Relaxed structures: amorphous Ti0.5Y0.5O1.07N0.46 on 4H-SiC

The learned potential PET-MAD made the insulator by melting and quenching. DFT then relaxed each cell, the stacks only partly.

A periodic stack with two interfaces, and hydrogen caps where the channel is cut (C120H24N22O49Si120Ti20Y20), relaxed in r2SCAN:
375
Lattice="9.2284 5.328 0 -9.2284 5.328 0 0 0 44.2595" pbc="T T T"
Si -4.573 2.645 0.02
Si 1.551 2.696 0.017
Si -3.083 5.328 0.017
Si 0.032 5.345 0.018
Si 6.162 5.267 0.038
Si 3.102 5.38 0.042
Si -4.635 7.976 0.008
Si -1.56 7.977 -0.001
Si 1.58 8.005 0.011
C 0.011 1.774 0.567
C 3.067 1.77 0.619
C -7.675 4.449 0.608
C -4.603 4.43 0.614
C -1.526 4.435 0.59
C 4.613 4.426 0.648
C 1.556 4.465 0.639
C -3.091 7.09 0.64
C 0.016 7.116 0.602
C 6.195 7.076 0.582
C -1.521 9.753 0.632
C 3.104 7.133 0.666
Si -3.062 1.77 2.498
Si -0.002 1.773 2.484
Si -7.687 4.445 2.495
Si -4.617 4.439 2.507
Si -1.536 4.434 2.5
Si 1.54 4.445 2.52
Si 4.614 4.434 2.523
Si -6.154 7.099 2.509
Si -3.081 7.101 2.519
Si 0.002 7.108 2.506
Si 3.081 7.112 2.529
Si -1.532 9.765 2.509
C -1.538 0.888 3.142
C 1.538 0.888 3.142
C -6.152 3.552 3.142
C -3.076 3.552 3.142
C 0 3.552 3.142
C 3.076 3.552 3.142
C 6.152 3.552 3.142
C -4.614 6.216 3.142
C -1.538 6.216 3.142
C 1.538 6.216 3.142
C 4.614 6.216 3.142
C 0 8.88 3.142
Si -1.538 0.888 5.036
Si 1.538 0.888 5.036
Si -6.152 3.552 5.036
Si -3.076 3.552 5.036
Si 0 3.552 5.036
Si 3.076 3.552 5.036
Si 6.152 3.552 5.036
Si -4.614 6.216 5.036
Si -1.538 6.216 5.036
Si 1.538 6.216 5.036
Si 4.614 6.216 5.036
Si 0 8.88 5.036
C -3.076 1.776 5.666
C 0 1.776 5.666
C 3.076 1.776 5.666
C -7.69 4.44 5.666
C -4.614 4.44 5.666
C -1.538 4.44 5.666
C 1.538 4.44 5.666
C 4.614 4.44 5.666
C 7.69 4.44 5.666
C -3.076 7.104 5.666
C 0 7.104 5.666
C 3.076 7.104 5.666
Si -3.076 1.776 7.554
Si 0 1.776 7.554
Si 3.076 1.776 7.554
Si -7.69 4.44 7.554
Si -4.614 4.44 7.554
Si -1.538 4.44 7.554
Si 1.538 4.44 7.554
Si 4.614 4.44 7.554
Si 7.69 4.44 7.554
Si -3.076 7.104 7.554
Si 0 7.104 7.554
Si 3.076 7.104 7.554
C 0 0 8.178
C -4.614 2.664 8.178
C -1.538 2.664 8.178
C 1.538 2.664 8.178
C 4.614 2.664 8.178
C -6.152 5.328 8.178
C -3.076 5.328 8.178
C 0 5.328 8.178
C 3.076 5.328 8.178
C 6.152 5.328 8.178
C -1.538 7.992 8.178
C 1.538 7.992 8.178
Si 0 0 10.071
Si -4.614 2.664 10.071
Si -1.538 2.664 10.071
Si 1.538 2.664 10.071
Si 4.614 2.664 10.071
Si -6.152 5.328 10.071
Si -3.076 5.328 10.071
Si 0 5.328 10.071
Si 3.076 5.328 10.071
Si 6.152 5.328 10.071
Si -1.538 7.992 10.071
Si 1.538 7.992 10.071
C -3.076 1.776 10.702
C 0 1.776 10.702
C 3.076 1.776 10.702
C -7.69 4.44 10.702
C -4.614 4.44 10.702
C -1.538 4.44 10.702
C 1.538 4.44 10.702
C 4.614 4.44 10.702
C 7.69 4.44 10.702
C -3.076 7.104 10.702
C 0 7.104 10.702
C 3.076 7.104 10.702
H -3.076 1.776 11.772
H 0 1.776 11.772
H 3.076 1.776 11.772
H -7.69 4.44 11.772
H -4.614 4.44 11.772
H -1.538 4.44 11.772
H 1.538 4.44 11.772
H 4.614 4.44 11.772
H 7.69 4.44 11.772
H -3.076 7.104 11.772
H 0 7.104 11.772
H 3.076 7.104 11.772
H -3.076 1.776 15.632
H 0 1.776 15.632
H 3.076 1.776 15.632
H -7.69 4.44 15.632
H -4.614 4.44 15.632
H -1.538 4.44 15.632
H 1.538 4.44 15.632
H 4.614 4.44 15.632
H 7.69 4.44 15.632
H -3.076 7.104 15.632
H 0 7.104 15.632
H 3.076 7.104 15.632
C -3.076 1.776 16.702
C 0 1.776 16.702
C 3.076 1.776 16.702
C -7.69 4.44 16.702
C -4.614 4.44 16.702
C -1.538 4.44 16.702
C 1.538 4.44 16.702
C 4.614 4.44 16.702
C 7.69 4.44 16.702
C -3.076 7.104 16.702
C 0 7.104 16.702
C 3.076 7.104 16.702
Si 0 0 17.333
Si -4.614 2.664 17.333
Si -1.538 2.664 17.333
Si 1.538 2.664 17.333
Si 4.614 2.664 17.333
Si -6.152 5.328 17.333
Si -3.076 5.328 17.333
Si 0 5.328 17.333
Si 3.076 5.328 17.333
Si 6.152 5.328 17.333
Si -1.538 7.992 17.333
Si 1.538 7.992 17.333
C 0 0 19.227
C -4.614 2.664 19.227
C -1.538 2.664 19.227
C 1.538 2.664 19.227
C 4.614 2.664 19.227
C -6.152 5.328 19.227
C -3.076 5.328 19.227
C 0 5.328 19.227
C 3.076 5.328 19.227
C 6.152 5.328 19.227
C -1.538 7.992 19.227
C 1.538 7.992 19.227
Si -3.076 1.776 19.85
Si 0 1.776 19.85
Si 3.076 1.776 19.85
Si -7.69 4.44 19.85
Si -4.614 4.44 19.85
Si -1.538 4.44 19.85
Si 1.538 4.44 19.85
Si 4.614 4.44 19.85
Si 7.69 4.44 19.85
Si -3.076 7.104 19.85
Si 0 7.104 19.85
Si 3.076 7.104 19.85
C -3.076 1.776 21.738
C 0 1.776 21.738
C 3.076 1.776 21.738
C -7.69 4.44 21.738
C -4.614 4.44 21.738
C -1.538 4.44 21.738
C 1.538 4.44 21.738
C 4.614 4.44 21.738
C 7.69 4.44 21.738
C -3.076 7.104 21.738
C 0 7.104 21.738
C 3.076 7.104 21.738
Si -1.538 0.888 22.368
Si 1.538 0.888 22.368
Si -6.152 3.552 22.368
Si -3.076 3.552 22.368
Si 0 3.552 22.368
Si 3.076 3.552 22.368
Si 6.152 3.552 22.368
Si -4.614 6.216 22.368
Si -1.538 6.216 22.368
Si 1.538 6.216 22.368
Si 4.614 6.216 22.368
Si 0 8.88 22.368
C -1.538 0.888 24.262
C 1.538 0.888 24.262
C -6.152 3.552 24.262
C -3.076 3.552 24.262
C 0 3.552 24.262
C 3.076 3.552 24.262
C 6.152 3.552 24.262
C -4.614 6.216 24.262
C -1.538 6.216 24.262
C 1.538 6.216 24.262
C 4.614 6.216 24.262
C 0 8.88 24.262
Si -0.005 1.783 24.9
Si 3.07 1.772 24.885
Si -7.691 4.441 24.881
Si -4.618 4.433 24.928
Si -1.54 4.444 24.89
Si 1.532 4.436 24.876
Si 4.61 4.439 24.89
Si -3.077 7.105 24.902
Si 0.005 7.101 24.88
Si 3.071 7.106 24.897
Si 6.155 7.101 24.907
Si -1.536 9.762 24.872
C 1.512 4.43 26.747
C -1.531 9.747 26.742
C -0.024 1.798 26.811
C 3.054 1.763 26.761
C -7.709 4.45 26.762
C 4.594 4.441 26.78
C -1.553 4.46 26.775
C -3.087 7.114 26.816
C 0.012 7.099 26.759
C 3.049 7.106 26.8
C 6.16 7.083 26.811
C -4.633 4.414 26.889
Si 9.197 5.339 27.345
Si -1.562 2.7 27.442
Si 1.535 2.671 27.421
Si 4.563 2.662 27.387
Si -3.076 5.334 27.434
Si -0.003 5.331 27.395
Si 3.027 5.315 27.361
Si 6.18 5.28 27.397
Si -1.504 7.987 27.388
Si 1.513 8.019 27.401
Si -6.207 5.34 27.45
Si 4.608 7.906 27.465
O 4.463 2.596 29.033
O 6.247 5.114 29.003
O 2.927 5.286 29.003
O 9.179 5.33 28.994
O -1.374 7.902 29.023
N 1.668 2.764 29.135
O -1.611 2.952 29.074
O -3.039 5.35 29.113
N 0.035 5.356 29.147
O 4.6 7.704 29.112
O 1.379 8.16 29.068
N -6.374 5.394 29.199
Ti -8.069 4.699 30.117
Ti 1.538 4.333 30.224
Ti 0.177 7.017 30.23
Ti 2.841 1.757 30.297
Y -4.693 4.217 30.315
Ti -1.413 4.349 30.275
Y 4.664 5.525 30.261
Y -3.092 7.47 30.305
O -1.317 6.311 31.229
O 2.984 3.605 31.261
N 0.011 3.749 31.329
N 1.459 0.85 31.399
N 1.463 6.226 31.374
O -4.729 6.344 31.386
O 0.156 8.958 31.388
O -2.926 4.079 31.681
O 2.952 8.9 31.739
O 5.744 3.784 31.779
O -1.492 1.204 31.866
Ti 0.076 1.99 32.296
N 4.41 6.409 32.378
Ti 2.753 7.175 32.412
Y 7.608 4.442 32.566
Y -0.183 5.409 33.083
Y -2.906 2.379 33.176
Y 3.897 4.181 33.216
Y -7.613 4.574 33.245
Y -3.877 5.854 33.385
O -0.874 3.358 33.732
N 0.418 1.088 34.015
O 1.792 4.513 33.987
O -1.943 6.629 34.006
O 2.064 7.372 34.157
O -5.889 5.336 34.278
O -0.292 9.128 34.293
N 6.892 5.61 34.498
O -3.631 3.893 34.653
N -4.914 7.761 34.812
Y 0.622 3.182 35.341
O 4.121 5.41 35.303
Ti 8.66 5.42 35.308
Ti 2.124 6.038 35.595
O 0.163 5.69 35.78
Ti -5.922 6.299 35.845
Y -1.138 7.546 35.81
Ti 5.854 5.852 36.057
O 1.63 1.346 36.345
Ti 4.161 3.557 36.304
Ti -4.058 3.769 36.417
O 2.373 4.117 36.662
O -1.403 1.2 36.829
O -5.597 4.681 36.889
N -0.22 9.508 36.942
N 5.415 7.416 37.093
N 5.644 4.408 37.249
N 2.107 6.88 37.208
O -5.281 7.397 37.428
O -2.728 4.427 37.505
O -0.144 3.364 37.59
O -2.067 7.057 37.849
Y 1.822 9.071 37.867
Ti -1.893 2.706 37.962
Y 0.281 5.456 38.25
Y 1.97 2.442 38.369
Ti 8.417 5.312 38.369
Y 3.862 5.893 38.576
Ti -2.943 8.581 38.824
O 0.789 0.535 39.047
Ti -2.963 5.698 39.201
O 1.974 4.605 39.333
O -1.699 1.726 39.446
N -1.568 9.475 39.65
O 1.6 8.388 39.819
N -1.427 4.925 39.911
O -4.532 4.952 40.01
O 4.438 7.307 39.953
O 4.922 4.477 40.063
N -3.374 7.29 40.159
O 2.742 1.944 40.344
Y 3.31 8.691 41.23
Y 0.436 1.559 41.297
Y 2.941 4.025 41.308
Ti -5.068 6.376 41.272
Y 6.057 6.734 41.264
Y -0.002 8.675 41.338
Ti -3.151 8.66 41.642
Ti -1.506 4.604 41.815
N -1.476 2.763 42.346
N 4.565 2.643 42.51
N -5.982 5.37 42.472
N -1.734 7.986 42.548
N -0.004 10.57 42.46
O -4.462 2.576 42.642
O 1.561 2.829 42.634
O 6.103 5.09 42.636
O -3.033 5.306 42.602
O -0.032 5.336 42.607
O 1.656 8.042 42.632
O 3.144 5.514 42.697
Si -1.506 2.658 44.146
Si -6.139 5.327 44.2
Si 0.011 10.628 44.173

A periodic stack with two interfaces, and hydrogen caps where the channel is cut (C120H24N22O49Si120Ti20Y20), relaxed in r2SCAN:
375
Lattice="9.2284 5.328 0 -9.2284 5.328 0 0 0 44.5738" pbc="T T T"
Si -1.54 2.677 0.027
Si 0.01 5.355 0.034
Si -1.506 8.025 0.004
Si -4.565 2.663 0.077
Si -6.099 5.318 0.051
Si -3.069 5.362 0.051
Si 1.546 8.011 0.063
C -3.052 1.761 0.619
C -0.004 1.803 0.632
C 3.057 1.775 0.587
C 1.54 4.434 0.608
C -7.68 4.463 0.6
C -1.53 4.463 0.614
C 4.621 4.463 0.57
C 7.7 4.469 0.597
C -3.077 7.138 0.616
C 3.093 7.115 0.613
C -4.586 4.443 0.687
C 0.02 7.12 0.662
Si 0.001 1.781 2.513
Si 3.069 1.778 2.497
Si -7.692 4.443 2.513
Si -4.608 4.441 2.547
Si -1.535 4.443 2.518
Si 1.54 4.432 2.502
Si 4.62 4.446 2.478
Si 7.687 4.449 2.486
Si -3.08 7.114 2.506
Si 0.003 7.107 2.531
Si 3.081 7.099 2.519
Si 6.161 7.092 2.506
C -1.538 0.888 3.142
C 1.538 0.888 3.142
C -6.152 3.552 3.142
C -3.076 3.552 3.142
C 0 3.552 3.142
C 3.076 3.552 3.142
C 6.152 3.552 3.142
C -4.614 6.216 3.142
C -1.538 6.216 3.142
C 1.538 6.216 3.142
C 4.614 6.216 3.142
C 0 8.88 3.142
Si -1.538 0.888 5.036
Si 1.538 0.888 5.036
Si -6.152 3.552 5.036
Si -3.076 3.552 5.036
Si 0 3.552 5.036
Si 3.076 3.552 5.036
Si 6.152 3.552 5.036
Si -4.614 6.216 5.036
Si -1.538 6.216 5.036
Si 1.538 6.216 5.036
Si 4.614 6.216 5.036
Si 0 8.88 5.036
C -3.076 1.776 5.666
C 0 1.776 5.666
C 3.076 1.776 5.666
C -7.69 4.44 5.666
C -4.614 4.44 5.666
C -1.538 4.44 5.666
C 1.538 4.44 5.666
C 4.614 4.44 5.666
C 7.69 4.44 5.666
C -3.076 7.104 5.666
C 0 7.104 5.666
C 3.076 7.104 5.666
Si -3.076 1.776 7.554
Si 0 1.776 7.554
Si 3.076 1.776 7.554
Si -7.69 4.44 7.554
Si -4.614 4.44 7.554
Si -1.538 4.44 7.554
Si 1.538 4.44 7.554
Si 4.614 4.44 7.554
Si 7.69 4.44 7.554
Si -3.076 7.104 7.554
Si 0 7.104 7.554
Si 3.076 7.104 7.554
C 0 0 8.178
C -4.614 2.664 8.178
C -1.538 2.664 8.178
C 1.538 2.664 8.178
C 4.614 2.664 8.178
C -6.152 5.328 8.178
C -3.076 5.328 8.178
C 0 5.328 8.178
C 3.076 5.328 8.178
C 6.152 5.328 8.178
C -1.538 7.992 8.178
C 1.538 7.992 8.178
Si 0 0 10.071
Si -4.614 2.664 10.071
Si -1.538 2.664 10.071
Si 1.538 2.664 10.071
Si 4.614 2.664 10.071
Si -6.152 5.328 10.071
Si -3.076 5.328 10.071
Si 0 5.328 10.071
Si 3.076 5.328 10.071
Si 6.152 5.328 10.071
Si -1.538 7.992 10.071
Si 1.538 7.992 10.071
C -3.076 1.776 10.702
C 0 1.776 10.702
C 3.076 1.776 10.702
C -7.69 4.44 10.702
C -4.614 4.44 10.702
C -1.538 4.44 10.702
C 1.538 4.44 10.702
C 4.614 4.44 10.702
C 7.69 4.44 10.702
C -3.076 7.104 10.702
C 0 7.104 10.702
C 3.076 7.104 10.702
H -3.076 1.776 11.772
H 0 1.776 11.772
H 3.076 1.776 11.772
H -7.69 4.44 11.772
H -4.614 4.44 11.772
H -1.538 4.44 11.772
H 1.538 4.44 11.772
H 4.614 4.44 11.772
H 7.69 4.44 11.772
H -3.076 7.104 11.772
H 0 7.104 11.772
H 3.076 7.104 11.772
H -3.076 1.776 15.632
H 0 1.776 15.632
H 3.076 1.776 15.632
H -7.69 4.44 15.632
H -4.614 4.44 15.632
H -1.538 4.44 15.632
H 1.538 4.44 15.632
H 4.614 4.44 15.632
H 7.69 4.44 15.632
H -3.076 7.104 15.632
H 0 7.104 15.632
H 3.076 7.104 15.632
C -3.076 1.776 16.702
C 0 1.776 16.702
C 3.076 1.776 16.702
C -7.69 4.44 16.702
C -4.614 4.44 16.702
C -1.538 4.44 16.702
C 1.538 4.44 16.702
C 4.614 4.44 16.702
C 7.69 4.44 16.702
C -3.076 7.104 16.702
C 0 7.104 16.702
C 3.076 7.104 16.702
Si 0 0 17.333
Si -4.614 2.664 17.333
Si -1.538 2.664 17.333
Si 1.538 2.664 17.333
Si 4.614 2.664 17.333
Si -6.152 5.328 17.333
Si -3.076 5.328 17.333
Si 0 5.328 17.333
Si 3.076 5.328 17.333
Si 6.152 5.328 17.333
Si -1.538 7.992 17.333
Si 1.538 7.992 17.333
C 0 0 19.227
C -4.614 2.664 19.227
C -1.538 2.664 19.227
C 1.538 2.664 19.227
C 4.614 2.664 19.227
C -6.152 5.328 19.227
C -3.076 5.328 19.227
C 0 5.328 19.227
C 3.076 5.328 19.227
C 6.152 5.328 19.227
C -1.538 7.992 19.227
C 1.538 7.992 19.227
Si -3.076 1.776 19.85
Si 0 1.776 19.85
Si 3.076 1.776 19.85
Si -7.69 4.44 19.85
Si -4.614 4.44 19.85
Si -1.538 4.44 19.85
Si 1.538 4.44 19.85
Si 4.614 4.44 19.85
Si 7.69 4.44 19.85
Si -3.076 7.104 19.85
Si 0 7.104 19.85
Si 3.076 7.104 19.85
C -3.076 1.776 21.738
C 0 1.776 21.738
C 3.076 1.776 21.738
C -7.69 4.44 21.738
C -4.614 4.44 21.738
C -1.538 4.44 21.738
C 1.538 4.44 21.738
C 4.614 4.44 21.738
C 7.69 4.44 21.738
C -3.076 7.104 21.738
C 0 7.104 21.738
C 3.076 7.104 21.738
Si -1.538 0.888 22.369
Si 1.538 0.888 22.369
Si -6.152 3.552 22.369
Si -3.076 3.552 22.369
Si 0 3.552 22.369
Si 3.076 3.552 22.369
Si 6.152 3.552 22.369
Si -4.614 6.216 22.369
Si -1.538 6.216 22.369
Si 1.538 6.216 22.369
Si 4.614 6.216 22.369
Si 0 8.88 22.369
C -1.538 0.888 24.262
C 1.538 0.888 24.262
C -6.152 3.552 24.262
C -3.076 3.552 24.262
C 0 3.552 24.262
C 3.076 3.552 24.262
C 6.152 3.552 24.262
C -4.614 6.216 24.262
C -1.538 6.216 24.262
C 1.538 6.216 24.262
C 4.614 6.216 24.262
C 0 8.88 24.262
Si -0.005 1.775 24.898
Si 3.076 1.775 24.888
Si -4.607 4.435 24.867
Si -1.538 4.445 24.881
Si 1.525 4.429 24.885
Si 4.619 4.437 24.883
Si -3.076 7.108 24.895
Si 0 7.106 24.925
Si 3.067 7.1 24.901
Si 6.153 7.095 24.881
Si -1.54 9.759 24.906
Si 1.537 9.756 24.913
C -4.596 4.411 26.733
C -0.032 1.764 26.803
C 1.494 4.397 26.762
C 4.614 4.436 26.774
C -1.549 4.454 26.758
C -6.162 7.091 26.766
C -3.089 7.113 26.787
C -0.009 7.096 26.837
C 3.053 7.075 26.824
C 6.147 7.076 26.758
C -1.548 9.738 26.805
C 1.539 9.735 26.841
Si 3.032 5.255 27.315
Si 4.623 7.968 27.347
Si 1.516 2.624 27.419
Si -1.581 2.697 27.367
Si 4.595 2.67 27.404
Si -6.113 5.301 27.368
Si -3.078 5.337 27.35
Si 6.155 5.309 27.433
Si -0.018 10.632 27.4
Si -0.022 5.306 27.462
Si -1.554 7.967 27.49
Si 1.518 7.951 27.528
O -1.749 2.82 28.994
O 2.949 5.062 28.957
O 9.2 5.327 29.047
O -3.149 5.43 29.016
O 4.655 7.948 28.992
O 1.577 2.553 29.068
N -5.877 5.279 29.068
O -0.063 5.318 29.075
O 6.215 5.299 29.091
O -1.594 7.939 29.141
N 4.55 2.72 29.166
O 1.551 7.834 29.222
Ti -4.658 6.282 29.913
Ti 2.94 3.497 30.149
Y 3.363 6.77 30.249
Y -1.455 1.145 30.285
Y -3.291 3.692 30.433
Y -7.583 5.547 30.444
Y -0.172 6.823 30.564
Y 6.193 3.687 30.711
O -6.086 7.113 31.141
N 3.991 4.617 31.339
O 1.545 3.858 31.694
N -4.082 5.478 31.697
O 0.144 1.061 31.767
O -1.919 2.798 31.848
O 4.673 7.614 31.764
O -1.101 8.36 31.802
O 6.733 5.419 31.917
O 1.998 6.677 32.214
O -6.828 4.833 32.382
Ti 2.697 4.908 32.601
Ti -5.4 6.293 32.701
O -0.734 5.439 32.759
Y -0.07 2.946 33.014
Y -0.656 10.042 33.079
Ti 6.189 7.075 33.159
O -4.134 7.713 33.217
Y 3.438 8.497 33.402
Y -2.782 5.341 33.679
N -3.569 3.266 34.065
N -1.426 1.353 34.23
O 1.539 1.831 34.242
Y 0.594 6.367 34.178
N 2.344 4.899 34.534
N -5.377 5.384 34.518
Ti 5.451 3.632 34.591
N 5.228 5.556 34.567
N 0.924 9.225 34.75
Ti -7.176 5.511 34.935
N -1.975 9.233 35.036
O -0.302 4.322 35.405
O 3.344 7.512 35.475
Ti 7.011 5.826 35.629
Ti 3.594 5.729 35.758
O -0.637 6.976 35.801
N -3.053 5.668 35.936
Y 1.73 3.123 36.031
N 4.397 3.071 36.068
Ti -0.353 8.846 36.072
Y -4.017 3.47 36.294
Ti -4.736 6.559 36.428
Ti -1.279 5.342 36.619
O -6.862 6.136 36.639
O 6.132 6.946 36.881
O 8.392 5.355 36.992
N 3.109 5.192 37.575
O 0.527 8.47 37.695
O 0.652 2.55 37.898
O -2.307 4.085 37.979
O -5.348 3.855 38.08
N -0.342 5.76 38.259
N -4.534 6.725 38.287
Y -8.293 5.349 38.386
Y -1.664 2.033 38.586
Y 4.727 3.705 38.563
Y 1.347 4.333 39.016
Y 3.751 7.207 39.239
Ti -5.108 5.257 39.279
Ti 0.152 7.421 39.299
Ti -1.66 5.043 39.561
N 5.72 6.517 39.767
O -6.766 5.832 39.878
O 3.136 3.648 40.141
O 6.247 3.72 40.148
O 0.476 9.067 40.058
O 1.647 6.47 40.171
N -0.613 3.74 40.331
O -0.685 0.96 40.401
O -1.204 6.768 40.363
O -3.549 5.21 40.462
O -5.618 3.631 40.733
Ti 6.676 5.393 40.959
Y -7.679 4.668 41.633
Ti -0.255 2.38 41.712
Y -2.91 7.399 41.666
Ti 3.052 3.524 41.987
Ti -4.471 4.245 42.054
Ti 1.453 6.315 42.1
N 1.423 2.698 42.684
N 6.228 5.338 42.692
N 4.428 2.701 42.813
N 2.854 5.342 42.786
O 0.105 0.221 42.933
O -1.492 2.725 42.944
O 1.571 7.972 42.939
O -4.435 2.752 43.008
O -5.913 5.133 42.959
O -3.173 5.371 42.974
O 0.089 5.497 42.95
O -1.427 7.983 42.979
Si 6.172 5.33 44.391
Si 1.504 2.66 44.483
Si 4.589 2.684 44.527
Si 3.075 5.335 44.547
Si -0.01 0.048 44.55
